Relaxed structures: Im-3m Li(110) on Pm-3n Cr3Si(100)

9 cells of Li(110) on 4 of Cr3Si(100), with [1-1-1] along [010]; the film is strained by +5.0% and −1.0% in the plane and −2.2% along its normal. The learned potential PET-MAD placed the film on the substrate, for up to three pairs of terminations. DFT then relaxed up to 6 Å on each side of the interface, with the rest of the substrate held and the rest of the film rigid, and the same atoms of each slab alone.

The interface (Cr72Li45Si24), relaxed in r2SCAN+rVV10:
141
Lattice="8.9318 0 0 0 8.9318 0 0 0 38.4" pbc="T T F"
Cr 0.002 2.225 7.322
Cr 4.468 2.225 7.322
Cr 0.002 6.691 7.322
Cr 4.468 6.691 7.322
Si 2.234 2.236 8.207
Si 6.7 2.236 8.207
Si 2.234 6.702 8.207
Si 6.7 6.702 8.207
Cr 1.016 0.002 8.273
Cr 3.451 0.002 8.271
Cr 5.482 0.002 8.273
Cr 7.917 0.002 8.271
Cr 1.016 4.468 8.273
Cr 3.451 4.468 8.271
Cr 5.482 4.468 8.273
Cr 7.917 4.468 8.271
Cr 0 2.234 9.328
Cr 4.466 2.234 9.328
Cr 0 6.699 9.328
Cr 4.466 6.699 9.328
Si -0.001 0.001 10.518
Si 4.465 0.001 10.518
Cr 2.232 1.121 10.48
Cr 6.698 1.121 10.48
Cr 2.232 3.345 10.479
Cr 6.698 3.345 10.479
Si -0.001 4.466 10.518
Si 4.465 4.466 10.518
Cr 2.232 5.587 10.48
Cr 6.698 5.587 10.48
Cr 2.232 7.811 10.479
Cr 6.698 7.811 10.479
Cr 0.001 2.231 11.651
Cr 4.466 2.231 11.651
Cr 0.001 6.697 11.651
Cr 4.466 6.697 11.651
Cr 1.116 0 12.714
Cr 3.349 0 12.714
Cr 5.582 0 12.714
Cr 7.815 0 12.714
Si 2.233 2.233 12.714
Si 6.699 2.233 12.714
Cr 1.116 4.466 12.714
Cr 3.349 4.466 12.714
Cr 5.582 4.466 12.714
Cr 7.815 4.466 12.714
Si 2.233 6.699 12.714
Si 6.699 6.699 12.714
Cr 0 2.233 13.831
Cr 4.466 2.233 13.831
Cr 0 6.699 13.831
Cr 4.466 6.699 13.831
Cr 2.232 1.115 14.943
Cr 6.699 1.117 14.949
Cr 2.233 3.35 14.944
Cr 6.699 3.349 14.95
Cr 2.232 5.58 14.942
Cr 6.7 5.579 14.945
Cr 2.232 7.817 14.941
Cr 6.7 7.818 14.945
Si 4.466 0.001 14.953
Si 8.931 0.002 14.956
Si -0.001 4.463 14.955
Si 4.466 4.464 14.954
Cr 4.471 2.233 16.148
Cr 8.927 2.233 16.145
Cr 4.467 6.698 16.14
Cr 8.93 6.699 16.137
Cr 1.101 0 17.173
Cr 3.364 0.001 17.168
Cr 5.57 0.001 17.173
Cr 7.827 0 17.179
Si 2.235 2.232 17.16
Si 6.698 2.231 17.185
Cr 1.102 4.465 17.172
Cr 3.366 4.464 17.172
Cr 5.568 4.463 17.176
Cr 7.828 4.465 17.177
Si 2.236 6.698 17.153
Si 6.695 6.699 17.16
Cr 4.468 2.233 18.417
Cr 8.928 2.232 18.404
Cr 0.001 6.7 18.371
Cr 4.466 6.696 18.394
Cr 2.226 1.059 19.281
Cr 6.698 1.078 19.34
Cr 2.229 3.402 19.283
Cr 6.701 3.395 19.333
Cr 2.237 5.544 19.28
Cr 6.696 5.551 19.293
Cr 6.699 7.845 19.294
Cr 2.239 7.854 19.278
Si 4.468 -0.001 19.453
Si 8.93 0 19.469
Si 0.001 4.467 19.462
Si 4.465 4.463 19.47
Li 0.142 6.69 20.958
Li 3.981 2.174 21.106
Li 0.249 2.257 21.104
Li 4.472 6.725 21.064
Li 2.227 4.714 21.778
Li 7.007 5.095 21.831
Li 6.971 8.474 21.807
Li 2.029 8.665 21.778
Li 6.503 2.368 21.917
Li 2.162 1.388 24.09
Li 4.141 3.938 24.12
Li 0.023 6.94 24.104
Li 2.989 6.952 24.132
Li 5.114 0.821 24.184
Li 8.182 0.945 24.21
Li 0.897 4.056 24.235
Li 6.034 6.766 24.205
Li 7.047 3.779 24.433
Li 0.098 2.434 26.574
Li 3.075 2.434 26.574
Li 6.052 2.434 26.574
Li 2.083 5.412 26.574
Li 5.06 5.412 26.574
Li 8.037 5.412 26.574
Li 1.09 8.389 26.574
Li 4.068 8.389 26.574
Li 7.045 8.389 26.574
Li 2.088 0.946 28.951
Li 5.065 0.946 28.951
Li 8.043 0.946 28.951
Li 1.096 3.923 28.951
Li 4.073 3.923 28.951
Li 7.05 3.923 28.951
Li 0.103 6.9 28.951
Li 3.081 6.9 28.951
Li 6.058 6.9 28.951
Li 0.092 2.444 31.277
Li 3.069 2.444 31.277
Li 6.046 2.444 31.277
Li 2.077 5.421 31.277
Li 5.054 5.421 31.277
Li 8.031 5.421 31.277
Li 1.084 8.399 31.277
Li 4.061 8.399 31.277
Li 7.039 8.399 31.277

The strained slab of Im-3m Li(110) alone (Li45), relaxed in r2SCAN+rVV10:
45
Lattice="8.9318 0 0 0 8.9318 0 0 0 22.4" pbc="T T F"
Li 0.084 2.406 6.5
Li 3.061 2.406 6.5
Li 6.038 2.406 6.5
Li 2.069 5.383 6.5
Li 5.046 5.383 6.5
Li 8.023 5.383 6.5
Li 1.076 8.36 6.5
Li 4.053 8.36 6.5
Li 7.031 8.36 6.5
Li 2.08 0.907 8.825
Li 5.057 0.907 8.825
Li 8.034 0.907 8.825
Li 1.087 3.885 8.825
Li 4.064 3.885 8.825
Li 7.042 3.885 8.825
Li 0.095 6.862 8.825
Li 3.072 6.862 8.825
Li 6.049 6.862 8.825
Li 0.091 2.394 11.197
Li 3.069 2.394 11.197
Li 6.046 2.394 11.197
Li 2.076 5.372 11.197
Li 5.053 5.372 11.197
Li 8.031 5.372 11.197
Li 1.084 8.349 11.197
Li 4.061 8.349 11.197
Li 7.038 8.349 11.197
Li 2.082 0.906 13.574
Li 5.059 0.906 13.574
Li 8.036 0.906 13.574
Li 1.089 3.883 13.574
Li 4.066 3.883 13.574
Li 7.044 3.883 13.574
Li 0.097 6.861 13.574
Li 3.074 6.861 13.574
Li 6.051 6.861 13.574
Li 0.085 2.404 15.899
Li 3.062 2.404 15.899
Li 6.04 2.404 15.899
Li 2.07 5.382 15.899
Li 5.047 5.382 15.899
Li 8.025 5.382 15.899
Li 1.078 8.359 15.899
Li 4.055 8.359 15.899
Li 7.032 8.359 15.899

The interface (Cr72Li45Si24), relaxed in r2SCAN+rVV10:
141
Lattice="8.9318 0 0 0 8.9318 0 0 0 38.4" pbc="T T F"
Si 4.463 0.002 7.666
Si 8.929 0.002 7.666
Si 4.463 4.467 7.666
Si 8.929 4.467 7.666
Cr 2.231 1.044 7.901
Cr 6.697 1.044 7.901
Cr 2.229 3.417 7.899
Cr 6.695 3.417 7.899
Cr 2.231 5.51 7.901
Cr 6.697 5.51 7.901
Cr 2.229 7.882 7.899
Cr 6.695 7.882 7.899
Cr 0.003 2.234 8.67
Cr 4.468 2.234 8.67
Cr 0.003 6.7 8.67
Cr 4.468 6.7 8.67
Cr 1.092 0.001 9.948
Cr 3.373 0.001 9.948
Cr 5.558 0.001 9.948
Cr 7.839 0.001 9.948
Cr 1.092 4.467 9.948
Cr 3.373 4.467 9.948
Cr 5.558 4.467 9.948
Cr 7.839 4.467 9.948
Si 2.234 2.234 9.99
Si 6.7 2.234 9.99
Si 2.234 6.7 9.99
Si 6.7 6.7 9.99
Cr 0.001 2.234 11.021
Cr 4.466 2.234 11.021
Cr 0.001 6.7 11.021
Cr 4.466 6.7 11.021
Si 0 0.002 12.171
Si 4.466 0.002 12.171
Cr 2.233 1.107 12.171
Cr 6.699 1.107 12.171
Cr 2.233 3.361 12.171
Cr 6.699 3.361 12.171
Si 0 4.468 12.171
Si 4.466 4.468 12.171
Cr 2.233 5.573 12.171
Cr 6.699 5.573 12.171
Cr 2.233 7.827 12.171
Cr 6.699 7.827 12.171
Cr 0 2.233 13.274
Cr 4.466 2.233 13.274
Cr 0 6.699 13.274
Cr 4.466 6.699 13.274
Cr 1.116 0 14.391
Cr 3.349 0 14.391
Cr 5.582 0 14.391
Cr 7.815 0 14.391
Si 2.233 2.233 14.391
Si 6.699 2.233 14.391
Cr 1.116 4.466 14.391
Cr 3.349 4.466 14.391
Cr 5.582 4.466 14.391
Cr 7.815 4.466 14.391
Si 2.233 6.699 14.391
Si 6.699 6.699 14.391
Cr 0 2.241 15.479
Cr 4.466 2.247 15.478
Cr 0 6.692 15.483
Cr 4.466 6.685 15.479
Si -0.001 -0.001 16.613
Si 4.468 0 16.569
Cr 2.231 1.122 16.629
Cr 6.702 1.119 16.63
Si 0.001 4.468 16.649
Si 4.466 4.465 16.642
Cr 2.229 7.809 16.634
Cr 6.703 7.812 16.635
Cr 2.233 3.348 16.653
Cr 6.7 3.351 16.651
Cr 2.234 5.585 16.658
Cr 6.699 5.583 16.658
Cr 4.465 2.242 17.749
Cr 0.003 2.235 17.752
Cr 0.001 6.7 17.761
Cr 4.465 6.687 17.752
Cr 5.538 0.001 18.743
Cr 3.38 8.929 18.725
Cr 1.106 0.004 18.82
Cr 7.841 0.006 18.83
Si 2.239 2.218 18.946
Si 6.697 2.217 18.934
Cr 1.098 4.464 18.913
Cr 3.374 4.465 18.907
Cr 5.559 4.464 18.908
Cr 7.833 4.466 18.913
Si 2.231 6.717 18.965
Si 6.698 6.725 18.958
Cr 4.471 2.136 19.825
Cr 0.001 2.227 19.814
Cr 4.467 6.732 19.819
Cr 8.927 6.715 19.834
Li 6.238 8.806 21.233
Li 6.731 2.908 21.311
Li 2.205 2.96 21.31
Li 2.217 5.881 21.307
Li 6.699 5.859 21.265
Li 2.846 8.842 21.252
Li 0.079 0.003 21.547
Li 4.479 4.428 21.502
Li 8.909 4.468 21.5
Li 4.403 1.62 23.301
Li 4.748 7.18 23.355
Li 7.871 7.131 23.602
Li 7.401 1.43 23.744
Li 1.382 1.523 23.722
Li 1.789 7.302 23.762
Li 6.16 4.346 23.896
Li 3.077 4.397 23.92
Li 0.187 4.298 24.008
Li 2.164 2.854 26.123
Li 5.141 2.854 26.123
Li 8.118 2.854 26.123
Li 1.171 5.831 26.123
Li 4.149 5.831 26.123
Li 7.126 5.831 26.123
Li 0.179 8.808 26.123
Li 3.156 8.808 26.123
Li 6.133 8.808 26.123
Li 1.177 1.365 28.5
Li 4.154 1.365 28.5
Li 7.131 1.365 28.5
Li 0.184 4.343 28.5
Li 3.162 4.343 28.5
Li 6.139 4.343 28.5
Li 2.169 7.32 28.5
Li 5.146 7.32 28.5
Li 8.124 7.32 28.5
Li 2.158 2.864 30.826
Li 5.135 2.864 30.826
Li 8.112 2.864 30.826
Li 1.165 5.841 30.826
Li 4.143 5.841 30.826
Li 7.12 5.841 30.826
Li 0.173 8.818 30.826
Li 3.15 8.818 30.826
Li 6.127 8.818 30.826
